Relaxed crystal structures

PdSe6Br2 (P-1), relaxed in r2SCAN+rVV10:
{"group": "P-1", "cell": {"a": 4.367, "b": 7.593, "c": 8.025, "alpha": 66.25, "beta": 87.28, "gamma": 80.66}, "sites": [["Pd", "1a", 0, 0, 0], ["Se", "2i", 0.065, 0.5177, 0.7606], ["Se", "2i", 0.1559, 0.73, 0.2859], ["Se", "2i", 0.1748, 0.2142, 0.4879], ["Br", "2i", 0.4026, 0.831, 0.8674]]}

Sc2Se2IBr (Pmm2), relaxed in r2SCAN+rVV10:
{"group": "Pmm2", "cell": {"a": 3.892, "b": 5.355, "c": 8.261}, "sites": [["Sc", "1b", 0, 0.5, 0.123], ["Sc", "1c", 0.5, 0, 0.8723], ["Se", "1a", 0, 0, 0.0992], ["Se", "1d", 0.5, 0.5, 0.8975], ["Br", "1a", 0, 0, 0.651], ["I", "1d", 0.5, 0.5, 0.3776]]}

YInSe2Br2 (Pmm2), relaxed in r2SCAN+rVV10:
{"group": "Pmm2", "cell": {"a": 3.992, "b": 5.609, "c": 7.86}, "sites": [["Y", "1b", 0, 0.5, 0.142], ["In", "1c", 0.5, 0, 0.8552], ["Se", "1a", 0, 0, 0.0953], ["Se", "1d", 0.5, 0.5, 0.885], ["Br", "1a", 0, 0, 0.6182], ["Br", "1d", 0.5, 0.5, 0.3906]]}

MgAlSe2Br (P3m1), relaxed in r2SCAN+rVV10:
{"group": "P3m1", "cell": {"a": 3.866, "c": 9.511}, "sites": [["Br", "1a", 0, 0, 0], ["Mg", "1b", "1/3", "2/3", 0.162], ["Se", "1c", "2/3", "1/3", 0.3085], ["Al", "1c", "2/3", "1/3", 0.5503], ["Se", "1b", "1/3", "2/3", 0.6595]]}

MgGaSe2Br (P3m1), relaxed in r2SCAN+rVV10:
{"group": "P3m1", "cell": {"a": 3.873, "c": 9.491}, "sites": [["Br", "1a", 0, 0, 0], ["Mg", "1b", "1/3", "2/3", 0.1626], ["Se", "1c", "2/3", "1/3", 0.3069], ["Ga", "1c", "2/3", "1/3", 0.5511], ["Se", "1b", "1/3", "2/3", 0.6636]]}

MgGaSe2Br (P-3m1), relaxed in r2SCAN+rVV10:
{"group": "P-3m1", "cell": {"a": 3.873, "c": 19.076}, "sites": [["Br", "2d", "1/3", "2/3", 0.0857], ["Mg", "2d", "2/3", "1/3", 0.1644], ["Se", "2c", 0, 0, 0.238], ["Ga", "2c", 0, 0, 0.3587], ["Se", "2d", "2/3", "1/3", 0.4154]]}

MgGaSe2Br (I-42d), relaxed in r2SCAN+rVV10:
{"group": "I-42d", "cell": {"a": 5.483, "c": 35.191}, "sites": [["Ga", "4a", 0, 0, 0], ["Ga", "4b", 0, 0, 0.5], ["Mg", "8c", 0, 0, 0.3319], ["Se", "16e", 0.2274, 0.2723, 0.0413], ["Br", "8d", 0.7659, 0.25, 0.125]]}

MgGaSe2Br (P63mc), relaxed in r2SCAN+rVV10:
{"group": "P6_3mc", "cell": {"a": 3.873, "c": 19.042}, "sites": [["Br", "2b", "2/3", "1/3", 0], ["Mg", "2a", 0, 0, 0.081], ["Se", "2b", "1/3", "2/3", 0.1529], ["Ga", "2b", "1/3", "2/3", 0.2746], ["Se", "2a", 0, 0, 0.3307]]}
